Relaxed structures from a DFT study of Co substituting for Al at the Σ3 (112)[1-10] symmetric tilt grain boundary in CsCl-type RuAl

They can include metastable forms and reference structures, such as a clean host or a free molecule. Learned potentials proposed many of the starting structures, and made any amorphous part.

A slab (Al87CoRu88, net moment 12.8 μB), relaxed in r2SCAN with the first 24 atoms held:
176
Lattice="8.4373 5.1668 0 -8.4373 5.1668 0 0 0 38.54" pbc="T T F"
Al -1.054 2.571 17.3
Al 3.165 2.571 17.3
Al -1.054 7.738 17.3
Al 3.165 7.738 17.3
Ru -5.272 5.135 17.399
Ru -1.054 5.135 17.399
Ru 3.165 5.136 17.399
Ru 7.383 5.135 17.399
Al 1.055 0.956 18.665
Ru -3.163 3.521 18.657
Ru 1.055 3.522 18.657
Ru 5.274 3.521 18.657
Al -3.163 6.123 18.665
Al 1.055 6.123 18.665
Al 5.274 6.123 18.665
Ru 1.055 8.688 18.657
Ru -5.272 5.139 19.915
Ru -1.054 5.139 19.915
Ru 3.165 5.139 19.915
Ru 7.383 5.139 19.915
Al -1.054 2.576 20.02
Al 3.165 2.576 20.02
Al -1.054 7.743 20.02
Al 3.165 7.743 20.02
Al -3.165 2.478 6.499
Al 1.054 2.478 6.499
Ru -7.38 5.083 6.529
Ru -3.161 5.083 6.528
Ru 1.057 5.083 6.529
Ru 5.276 5.083 6.529
Al -3.165 7.644 6.499
Al 1.054 7.644 6.499
Ru -5.274 3.548 7.522
Ru -1.055 3.548 7.522
Ru 3.164 3.549 7.522
Ru -1.055 8.715 7.522
Al -1.052 0.949 7.648
Al -5.27 6.115 7.648
Al -1.052 6.115 7.648
Al 3.166 6.115 7.648
Ru 1.057 1.722 8.864
Al -3.163 4.295 8.9
Al 1.056 4.295 8.9
Al 5.274 4.295 8.901
Ru -3.162 6.889 8.864
Ru 1.056 6.889 8.864
Ru 5.275 6.889 8.864
Al 1.056 9.462 8.901
Al -1.053 2.616 10.022
Al 3.166 2.616 10.022
Al -1.053 7.783 10.022
Al 3.166 7.783 10.022
Ru -5.272 5.186 10.065
Ru -1.054 5.186 10.065
Ru 3.165 5.186 10.065
Ru 7.384 5.186 10.065
Al 1.056 0.853 11.297
Ru -3.163 3.433 11.286
Ru 1.055 3.433 11.286
Ru 5.274 3.433 11.286
Al -3.163 6.019 11.297
Al 1.056 6.019 11.297
Al 5.275 6.019 11.297
Ru 1.055 8.6 11.286
Ru -1.053 1.73 12.478
Al -5.273 4.315 12.492
Al -1.054 4.315 12.492
Al 3.164 4.315 12.492
Ru -5.272 6.897 12.478
Ru -1.054 6.897 12.478
Ru 3.165 6.897 12.478
Al -1.054 9.482 12.493
Al -3.163 2.567 13.734
Al 1.056 2.567 13.734
Ru -7.383 5.157 13.729
Ru -3.164 5.157 13.729
Ru 1.054 5.157 13.729
Ru 5.273 5.157 13.729
Al -3.163 7.733 13.734
Al 1.056 7.733 13.734
Al -1.056 0.875 14.908
Ru -5.273 3.45 14.921
Ru -1.054 3.45 14.921
Ru 3.164 3.45 14.921
Al -5.275 6.042 14.909
Al -1.056 6.042 14.909
Al 3.162 6.042 14.908
Ru -1.054 8.617 14.921
Al -3.164 4.267 16.141
Al 1.054 4.267 16.142
Al 5.273 4.267 16.141
Al 1.055 9.434 16.141
Ru 1.054 1.681 16.205
Ru -3.165 6.847 16.205
Ru 1.054 6.847 16.205
Ru 5.272 6.847 16.205
Ru 1.053 1.69 21.118
Ru -3.165 6.857 21.119
Ru 1.054 6.857 21.119
Ru 5.273 6.856 21.118
Al -3.164 4.277 21.178
Al 1.055 4.277 21.178
Al 5.274 4.276 21.177
Al 1.054 9.443 21.177
Al -1.056 0.875 22.403
Ru -5.273 3.458 22.394
Ru -1.054 3.455 22.394
Ru 3.165 3.457 22.395
Al -5.275 6.044 22.4
Al -1.056 6.042 22.399
Al 3.163 6.044 22.4
Ru -1.054 8.62 22.397
Al -3.163 2.582 23.589
Al 1.055 2.583 23.59
Ru -7.382 5.169 23.596
Ru -3.164 5.172 23.595
Ru 1.055 5.172 23.595
Ru 5.272 5.169 23.596
Al -3.162 7.75 23.595
Al 1.055 7.75 23.594
Ru -1.053 1.735 24.825
Al -5.271 4.318 24.823
Al -1.054 4.318 24.821
Al 3.162 4.319 24.824
Ru -5.274 6.903 24.822
Ru -1.053 6.894 24.826
Ru 3.167 6.903 24.823
Al -1.054 9.484 24.826
Al 1.054 0.864 26.03
Ru 1.049 3.45 26.044
Ru -3.155 3.451 26.044
Al -3.164 6.032 26.034
Al 1.059 6.031 26.034
Al 5.277 6.032 26.03
Ru 5.269 3.445 26.052
Ru 1.061 8.612 26.052
Al -1.053 2.598 27.248
Al 3.161 2.592 27.246
Ru -5.275 5.175 27.249
Al -1.053 7.769 27.236
Al 3.171 7.759 27.246
Ru -1.053 5.186 27.285
Ru 3.168 5.175 27.251
Ru 7.384 5.173 27.261
Ru 1.046 1.744 28.466
Al -3.174 4.331 28.497
Al 1.069 4.331 28.497
Al 5.277 4.336 28.504
Ru -3.135 6.901 28.481
Ru 1.028 6.902 28.481
Ru 5.283 6.911 28.466
Al 1.055 9.503 28.504
Al -1.054 0.861 29.646
Al -5.282 6.029 29.618
Al 3.174 6.03 29.62
Ru -5.278 3.45 29.669
Ru 3.171 3.449 29.67
Ru -1.053 3.481 29.672
Co -1.053 6.02 29.681
Ru -1.052 8.592 29.675
Al -3.164 2.671 30.886
Al 1.057 2.67 30.887
Al 1.062 7.85 30.898
Al -3.166 7.851 30.896
Ru -7.378 5.274 30.995
Ru -3.183 5.279 30.986
Ru 1.073 5.279 30.988
Ru 5.267 5.274 30.995
Ru -1.054 1.682 32.003
Al -5.29 4.177 32.044
Al -1.055 4.243 32.038
Al 3.179 4.177 32.044
Ru -5.252 6.774 31.993
Ru -1.053 6.839 31.994
Ru 3.147 6.774 31.994
Al -1.056 9.421 32.021

A slab (Al87CoRu88, net moment 12.5 μB), relaxed in r2SCAN with the first 24 atoms held:
176
Lattice="8.4373 5.1668 0 -8.4373 5.1668 0 0 0 38.54" pbc="T T F"
Al -1.054 2.571 17.3
Al 3.165 2.571 17.3
Al -1.054 7.738 17.3
Al 3.165 7.738 17.3
Ru -5.272 5.135 17.399
Ru -1.054 5.135 17.399
Ru 3.165 5.136 17.399
Ru 7.383 5.135 17.399
Al 1.055 0.956 18.665
Ru -3.163 3.521 18.657
Ru 1.055 3.522 18.657
Ru 5.274 3.521 18.657
Al -3.163 6.123 18.665
Al 1.055 6.123 18.665
Al 5.274 6.123 18.665
Ru 1.055 8.688 18.657
Ru -5.272 5.139 19.915
Ru -1.054 5.139 19.915
Ru 3.165 5.139 19.915
Ru 7.383 5.139 19.915
Al -1.054 2.576 20.02
Al 3.165 2.576 20.02
Al -1.054 7.743 20.02
Al 3.165 7.743 20.02
Al -3.165 2.475 6.499
Al 1.054 2.475 6.499
Ru -7.38 5.08 6.528
Ru -3.161 5.08 6.528
Ru 1.057 5.08 6.528
Ru 5.276 5.08 6.528
Al -3.165 7.642 6.499
Al 1.054 7.642 6.499
Ru -5.274 3.547 7.521
Ru -1.055 3.547 7.521
Ru 3.164 3.547 7.521
Ru -1.055 8.714 7.521
Al -1.052 0.947 7.648
Al -5.271 6.113 7.648
Al -1.052 6.113 7.648
Al 3.166 6.113 7.648
Ru 1.057 1.72 8.864
Al -3.163 4.293 8.9
Al 1.056 4.293 8.9
Al 5.274 4.293 8.901
Ru -3.162 6.887 8.864
Ru 1.056 6.887 8.864
Ru 5.275 6.887 8.864
Al 1.056 9.46 8.901
Al -1.053 2.614 10.022
Al 3.166 2.614 10.022
Al -1.053 7.781 10.022
Al 3.166 7.781 10.022
Ru -5.272 5.184 10.065
Ru -1.054 5.184 10.065
Ru 3.165 5.184 10.065
Ru 7.384 5.184 10.065
Al 1.056 0.851 11.297
Ru -3.163 3.431 11.286
Ru 1.055 3.431 11.286
Ru 5.274 3.431 11.286
Al -3.163 6.018 11.297
Al 1.056 6.018 11.297
Al 5.275 6.018 11.297
Ru 1.055 8.598 11.286
Ru -1.053 1.728 12.478
Al -5.273 4.314 12.492
Al -1.054 4.314 12.492
Al 3.164 4.314 12.492
Ru -5.272 6.895 12.478
Ru -1.053 6.895 12.478
Ru 3.165 6.895 12.477
Al -1.054 9.481 12.492
Al -3.163 2.565 13.734
Al 1.056 2.565 13.734
Ru -7.383 5.156 13.728
Ru -3.164 5.156 13.728
Ru 1.054 5.156 13.728
Ru 5.273 5.156 13.728
Al -3.163 7.732 13.734
Al 1.056 7.732 13.734
Al -1.056 0.874 14.908
Ru -5.273 3.449 14.921
Ru -1.054 3.449 14.921
Ru 3.164 3.45 14.921
Al -5.275 6.041 14.908
Al -1.056 6.041 14.908
Al 3.163 6.041 14.908
Ru -1.054 8.616 14.921
Al -3.164 4.266 16.141
Al 1.054 4.266 16.141
Al 5.273 4.266 16.141
Al 1.054 9.433 16.141
Ru 1.054 1.68 16.205
Ru -3.165 6.847 16.205
Ru 1.054 6.847 16.205
Ru 5.272 6.847 16.205
Ru 1.054 1.689 21.119
Ru -3.165 6.856 21.119
Ru 1.054 6.856 21.119
Ru 5.272 6.856 21.119
Al -3.164 4.276 21.178
Al 1.054 4.277 21.178
Al 5.273 4.276 21.177
Al 1.054 9.443 21.177
Al -1.056 0.876 22.401
Ru -5.273 3.457 22.396
Ru -1.054 3.456 22.395
Ru 3.164 3.457 22.396
Al -5.274 6.043 22.401
Al -1.056 6.042 22.399
Al 3.162 6.043 22.401
Ru -1.054 8.623 22.394
Al -3.162 2.583 23.593
Al 1.054 2.583 23.594
Ru -7.382 5.171 23.594
Ru -3.164 5.172 23.596
Ru 1.055 5.172 23.596
Ru 5.272 5.171 23.595
Al -3.163 7.75 23.59
Al 1.055 7.75 23.59
Ru -1.054 1.729 24.825
Al -5.271 4.318 24.825
Al -1.054 4.312 24.822
Al 3.163 4.319 24.825
Ru -5.272 6.901 24.824
Ru -1.053 6.897 24.82
Ru 3.165 6.902 24.824
Al -1.054 9.482 24.821
Al 1.056 0.861 26.035
Ru 5.274 3.444 26.044
Al -3.162 6.03 26.037
Al 1.056 6.03 26.037
Al 5.276 6.027 26.035
Ru 1.056 8.611 26.044
Ru -3.163 3.442 26.052
Ru 1.057 3.443 26.051
Al -1.052 2.579 27.247
Ru -1.053 5.159 27.248
Al -1.053 7.746 27.238
Al 3.172 2.592 27.253
Ru -5.269 5.173 27.255
Ru 3.163 5.173 27.255
Ru 7.384 5.151 27.258
Al 3.16 7.759 27.252
Ru 1.059 1.744 28.472
Al -3.159 4.345 28.51
Al 1.055 4.346 28.51
Al 5.27 4.339 28.502
Ru -3.15 6.923 28.477
Ru 1.044 6.923 28.477
Ru 5.272 6.911 28.472
Al 1.063 9.506 28.502
Al -1.053 0.858 29.612
Al -5.263 6.037 29.632
Al -1.053 5.994 29.618
Al 3.157 6.037 29.631
Ru -1.053 3.439 29.681
Ru -5.267 3.467 29.675
Ru 3.16 3.467 29.675
Ru -1.053 8.602 29.714
Al -3.158 2.689 30.881
Al 1.054 2.688 30.883
Al -3.212 7.856 30.914
Al 1.106 7.856 30.915
Ru -7.396 5.291 31.033
Ru -3.16 5.285 31.024
Ru 1.053 5.286 31.024
Ru 5.287 5.292 31.034
Ru -1.053 1.589 31.992
Al -1.054 4.201 32.042
Ru -5.311 6.79 32.004
Ru -1.054 6.842 31.956
Ru 3.207 6.789 32.003
Co -1.053 9.351 32.005
Al -5.256 4.192 32.051
Al 3.146 4.192 32.051
